Relaxed structures from a DFT study of gaseous Hf(NCO)4; name: tetrakis(isocyanato)hafnium

They can include metastable forms and fragments. An ion may have rearranged or come apart. Learned potentials proposed many of the starting structures.

The neutral form of Hf(NCO)4 (4 C, 1 Hf, 4 N and 4 O atoms, singlet), relaxed in ωB97X-D3(BJ):
13
pbc="F F F"
Hf 0.002 0.005 0.004
O -4.293 -0.927 0.107
C -3.154 -0.676 0.08
N -1.978 -0.415 0.052
O 1.929 -1.658 3.589
C 1.419 -1.215 2.638
N 0.892 -0.757 1.655
O 1.78 -1.795 -3.592
C 1.31 -1.317 -2.637
N 0.824 -0.824 -1.651
O 0.576 4.362 -0.117
C 0.425 3.206 -0.082
N 0.268 2.012 -0.045

The cation of Hf(NCO)4 (4 C, 1 Hf, 4 N and 4 O atoms, charge +1, doublet), relaxed in ωB97X-D3(BJ):
13
pbc="F F F"
Hf -0.245 -0.234 0.285
O -2.199 -3.981 -0.755
C -1.673 -2.987 -0.499
N -1.115 -1.936 -0.233
O -0.997 0.949 4.405
C -0.781 0.657 3.31
N -0.551 0.354 2.152
O 3.79 0.528 -1.414
C 2.78 0.269 -0.92
N 1.707 -0.004 -0.399
O -0.116 2.961 -2.799
C -0.237 2.145 -1.994
N -0.362 1.278 -1.139

The anion of Hf(NCO)4 (4 C, 1 Hf, 4 N and 4 O atoms, charge -1, doublet), relaxed in ωB97X-D3(BJ):
13
pbc="F F F"
Hf 0.002 0.006 -0.008
O -4.451 -0.58 0.173
C -3.275 -0.423 0.126
N -2.095 -0.266 0.077
O 0.974 -2.996 3.192
C 0.718 -2.208 2.342
N 0.461 -1.416 1.49
O 3.609 -0.876 -2.539
C 2.658 -0.63 -1.872
N 1.702 -0.384 -1.204
O -0.139 4.428 -0.796
C -0.101 3.259 -0.593
N -0.063 2.086 -0.388
